Relaxed point defects in RbCa2As5 (Cmc21)

Each is one defect in a periodic cell, named by the atoms that it adds and removes. Nearby atoms may have rearranged, and its site needn't be the most stable one. Unless it was free, the lattice is the bulk crystal's, which may come from another functional.

One interstitial H atom (As30Ca12HRb6, charge +1), relaxed in r2SCAN+rVV10:
49
Lattice="0 -9.7353 0 0 0 -10.9565 11.55 -4.8677 0" pbc="T T T"
As 0.073 -0.601 -9.175
As 7.763 -10.234 -9.109
As 3.889 -5.38 -9.087
Ca 11.367 -8.775 -8.974
Ca 3.794 -8.857 -8.816
Ca 7.645 -3.954 -8.841
As 9.76 -11.405 -8.394
As 5.686 -11.271 -8.425
As 5.885 -6.535 -8.384
As 1.791 -6.406 -8.401
As 9.501 -6.391 -8.418
As 2.018 -1.776 -8.315
Ca 11.5 -13.242 -6.777
Ca 7.738 -8.219 -6.681
Ca 4.039 -3.352 -6.644
As 2.619 -10.181 -6.276
As 10.385 -10.202 -6.277
As 1.321 -5.296 -6.269
As 6.493 -5.308 -6.274
As 5.133 -10.259 -6.214
As 8.989 -5.388 -6.198
Rb 7.768 -12.001 -5.499
Rb 3.954 -7.168 -5.5
Rb 0.034 -2.279 -5.467
H 1.385 -6.527 -5.275
As 7.712 -9.155 -3.663
As 0.026 -9.123 -3.689
As 3.879 -4.314 -3.641
Ca 3.816 -10.582 -3.349
Ca 11.447 -10.602 -3.272
Ca 7.665 -5.715 -3.348
As 9.514 -12.968 -2.89
As 5.675 -8.098 -2.877
As 2.04 -8.027 -2.899
As 9.723 -8.03 -2.907
As 1.813 -3.272 -2.902
As 5.886 -3.164 -2.91
Ca 0.041 -1.439 -1.252
Ca 7.725 -11.173 -1.197
Ca 3.893 -6.312 -1.174
As 2.6 -9.227 -0.789
As 10.274 -9.226 -0.81
As 1.242 -4.366 -0.751
As 8.964 -4.354 -0.75
As 6.453 -4.33 -0.791
As 5.107 -9.219 -0.736
Rb 0.011 -7.44 -0.018
Rb 7.698 -7.405 -0.025
Rb 3.842 -2.558 -0.012

One interstitial H atom (As30Ca12HRb6, charge -1), loosely relaxed in r2SCAN+rVV10:
49
Lattice="0 -9.7353 0 0 0 -10.9565 11.55 -4.8677 0" pbc="T T T"
Rb 3.87 -2.599 -10.923
As 7.765 -10.273 -9.126
As 3.879 -5.438 -9.15
As 0.063 -0.492 -9.055
Ca 3.824 -8.928 -8.78
Ca 11.544 -8.863 -8.828
Ca 7.687 -3.978 -8.812
As 9.776 -11.433 -8.403
As 5.712 -11.33 -8.384
As 1.835 -6.509 -8.405
As 5.899 -6.539 -8.397
As 9.545 -6.441 -8.39
As 2.025 -1.698 -8.323
Ca 7.742 -8.243 -6.694
Ca 3.909 -3.376 -6.672
Ca 0.157 -8.231 -6.484
As 1.319 -5.212 -6.352
As 10.365 -10.267 -6.271
As 6.493 -5.32 -6.28
As 2.641 -10.27 -6.197
As 5.156 -10.276 -6.173
As 8.996 -5.361 -6.202
Rb 3.949 -7.153 -5.585
Rb 7.751 -12.019 -5.488
Rb -0.001 -2.301 -5.489
H 1.467 -7.164 -4.553
As 7.757 -9.138 -3.667
As 3.867 -4.33 -3.645
As 11.523 -14.207 -3.504
Ca 11.473 -10.505 -3.397
Ca 7.625 -5.72 -3.347
Ca 3.739 -10.481 -3.234
As 1.885 -7.889 -3.217
As 9.5 -13.017 -2.915
As 5.699 -8.099 -2.905
As 9.742 -7.993 -2.851
As 1.841 -3.225 -2.889
As 5.847 -3.164 -2.89
Ca 7.714 -11.188 -1.198
Ca 3.803 -6.475 -1.218
Ca 0.147 -1.47 -1.073
As 10.305 -9.233 -0.766
As 6.427 -4.368 -0.781
As 5.182 -9.272 -0.716
As 1.268 -4.369 -0.75
As 8.935 -4.331 -0.74
As 2.749 -9.27 -0.57
Rb 0.071 -7.472 -0.105
Rb 7.726 -7.41 -0.015

One interstitial H atom (As30Ca12HRb6, atomic moments summing to 0.5 μB), loosely relaxed in r2SCAN+rVV10:
49
Lattice="0 -9.7353 0 0 0 -10.9565 11.55 -4.8677 0" pbc="T T T"
Rb 3.862 -2.602 -10.934
As 7.777 -10.275 -9.086
As 3.886 -5.439 -9.121
As 0.066 -0.525 -9.044
Ca 11.489 -8.839 -8.888
Ca 3.849 -8.918 -8.812
Ca 7.681 -3.981 -8.824
As 9.794 -11.448 -8.384
As 5.705 -11.327 -8.385
As 1.815 -6.513 -8.404
As 5.912 -6.539 -8.398
As 9.533 -6.446 -8.376
As 2.044 -1.726 -8.322
Ca 7.743 -8.232 -6.673
Ca 3.955 -3.389 -6.655
Ca 0.121 -8.27 -6.468
As 1.321 -5.2 -6.409
As 10.406 -10.256 -6.281
As 6.504 -5.324 -6.274
As 5.142 -10.267 -6.185
As 2.656 -10.225 -6.245
As 8.993 -5.349 -6.199
Rb 3.967 -7.136 -5.566
Rb 7.753 -12.008 -5.477
Rb 0.013 -2.289 -5.477
H 1.446 -7.156 -4.589
As 7.758 -9.143 -3.654
As 3.868 -4.325 -3.64
As 11.51 -14.196 -3.513
Ca 11.453 -10.507 -3.348
Ca 7.622 -5.718 -3.326
Ca 3.755 -10.484 -3.232
As 1.884 -7.891 -3.244
As 9.488 -13.016 -2.907
As 5.703 -8.105 -2.889
As 9.744 -7.988 -2.85
As 1.836 -3.233 -2.888
As 5.851 -3.168 -2.888
Ca 7.699 -11.191 -1.189
Ca 3.804 -6.461 -1.224
Ca 0.148 -1.463 -1.084
As 10.303 -9.239 -0.774
As 1.266 -4.381 -0.751
As 6.424 -4.363 -0.774
As 5.182 -9.289 -0.715
As 8.93 -4.343 -0.739
As 2.748 -9.248 -0.603
Rb 0.056 -7.49 -0.093
Rb 7.726 -7.42 -0.009
